Relaxed structures: In0.5Al0.5Sb/GaSb on Al0.25Ga0.75Sb(001)

Each layer is strained to the substrate's lattice, and an alloy is one quasirandom cell.

Bulk In0.5Al0.5Sb, strained in its (001) plane (In0.5Al0.5Sb), relaxed in r2SCAN+rVV10:
{"group": "C2", "cell": {"a": 12.246, "b": 12.246, "c": 13.119, "beta": 90.0}, "sites": [["Al", "4c", 0.1213, 0.625, 0.8715], ["Al", "4c", 0.1218, 0.625, 0.3784], ["Al", "4c", 0.125, 0.3786, 0.6216], ["Al", "4c", 0.1251, 0.8714, 0.6216], ["In", "4c", 0.125, 0.8713, 0.1282], ["In", "4c", 0.125, 0.3787, 0.1286], ["In", "4c", 0.1286, 0.125, 0.3783], ["In", "4c", 0.1291, 0.125, 0.8715], ["Sb", "2a", 0, 0.2498, 0], ["Sb", "2a", 0, 0.7389, 0], ["Sb", "2b", 0, 0.2607, 0.5], ["Sb", "2b", 0, 0.7497, 0.5], ["Sb", "4c", 0.0053, 0.5056, 0.7425], ["Sb", "4c", 0.0055, 0.9946, 0.7424], ["Sb", "4c", 0.2391, 0.7503, 0.75], ["Sb", "4c", 0.2445, 0.5053, 0.9922], ["Sb", "4c", 0.2445, 0.4945, 0.4927], ["Sb", "4c", 0.2499, 0.7502, 0.2651]]}

Bulk GaSb, strained in its (001) plane (GaSb), relaxed in r2SCAN+rVV10:
{"group": "I-4m2", "cell": {"a": 4.33, "c": 6.096}, "sites": [["Ga", "2a", 0, 0, 0], ["Sb", "2d", 0, 0.5, 0.75]]}

A superlattice of the two layers (12 Al, 24 Ga, 12 In and 48 Sb atoms), relaxed in r2SCAN:
96
Lattice="8.6592 0 0 0 8.6592 0 0 0 37.9662" pbc="T T T"
Al 4.346 4.342 0.795
Al 8.639 4.343 0.797
Al 4.349 8.646 0.8
In 8.636 8.649 0.851
Sb 2.164 4.333 2.296
Sb 2.272 0.002 2.415
Sb 6.49 4.405 2.37
Sb 6.382 8.583 2.49
In 2.206 2.207 4.096
In 6.459 2.201 4.094
In 2.2 6.458 4.098
Al 6.458 6.456 4.058
Sb 8.555 6.489 5.657
Sb 0.003 2.162 5.774
Sb 4.436 6.392 5.766
Sb 4.333 2.262 5.884
In 4.362 8.622 7.449
Al 4.362 4.365 7.459
In 8.624 4.364 7.456
In 8.619 8.617 7.453
Sb 2.257 4.429 9.046
Sb 6.398 4.334 9.148
Sb 2.163 8.562 9.146
Sb 6.489 0.001 9.249
In 2.198 2.197 10.731
Al 6.46 2.198 10.731
Al 2.198 6.461 10.731
Al 6.465 6.466 10.73
Sb 0 6.39 12.218
Sb 8.563 2.266 12.319
Sb 4.334 6.489 12.329
Sb 4.428 2.166 12.429
Al 4.36 4.359 13.93
Al 8.624 4.364 13.921
Al 4.365 8.626 13.925
In 8.624 8.625 13.891
Sb 2.159 4.335 15.405
Sb 2.243 -0.001 15.479
Sb 6.495 4.437 15.522
Sb 6.416 8.554 15.595
In 2.178 2.19 17.179
In 6.484 2.185 17.177
In 2.177 6.474 17.188
Al 6.482 6.475 17.225
Sb 8.588 6.491 18.842
Sb 0 2.167 18.905
Sb 4.332 2.181 18.932
Sb 4.402 6.476 18.869
Ga 4.341 4.344 20.433
Ga 8.649 4.343 20.398
Ga 4.34 8.644 20.398
Ga 8.648 8.644 20.393
Sb 2.157 4.347 21.926
Sb 2.163 8.641 21.913
Sb 6.496 8.657 21.938
Sb 6.503 4.331 21.952
Ga 2.162 2.161 23.431
Ga 6.498 2.161 23.465
Ga 2.162 6.497 23.466
Ga 6.498 6.497 23.468
Sb 0.008 2.163 24.979
Sb 4.323 2.164 24.974
Sb 0.001 6.496 24.992
Sb 4.33 6.495 24.987
Ga 0.002 0.003 26.509
Ga 4.328 0.002 26.508
Ga 0.002 4.327 26.509
Ga 4.328 4.327 26.508
Sb 2.164 0.001 28.032
Sb 6.496 0.002 28.03
Sb 2.165 4.329 28.036
Sb 6.495 4.328 28.034
Ga 2.163 2.162 29.557
Ga 6.498 2.162 29.559
Ga 2.163 6.497 29.558
Ga 6.498 6.497 29.559
Sb 0.002 2.164 31.087
Sb 4.329 2.156 31.075
Sb 0.003 6.496 31.091
Sb 4.328 6.503 31.078
Ga 0.003 0.003 32.619
Ga 4.327 0.003 32.617
Ga 0.003 4.328 32.615
Ga 4.327 4.327 32.58
Sb 6.494 0.002 34.138
Sb 2.183 4.323 34.125
Sb 6.477 4.328 34.11
Sb 2.167 0.009 34.153
Ga 6.479 2.177 35.649
Ga 6.48 6.483 35.642
Ga 2.182 2.178 35.683
Ga 2.181 6.484 35.651
Sb 8.656 6.428 37.138
Sb 4.35 2.165 37.227
Sb 8.642 2.234 37.165
Sb 4.334 6.494 37.198
